Relaxed surfaces of HfNBr (Pmmn)

Miller indices refer to the conventional cell with roughly a = 4.1 Å, b = 3.6 Å, c = 9.0 Å. A slab's termination, or an adsorbate's site, needn't be the most stable one. Unless it was free, the lattice is the bulk crystal's, which may come from another functional.

A (001) slab (4 Br, 4 Hf and 4 N atoms), relaxed in r2SCAN:
12
Lattice="3.5685 0 0 0 4.1098 0 0 0 29.8641" pbc="T T F"
Br 0.892 1.027 7.509
Hf 2.676 1.027 9.586
N 2.676 3.082 10.141
N 0.892 1.027 10.751
Hf 0.892 3.082 11.307
Br 2.676 3.082 13.384
Br 0.892 1.027 16.48
Hf 2.676 1.027 18.557
N 2.676 3.082 19.113
N 0.892 1.027 19.723
Hf 0.892 3.082 20.278
Br 2.676 3.082 22.355
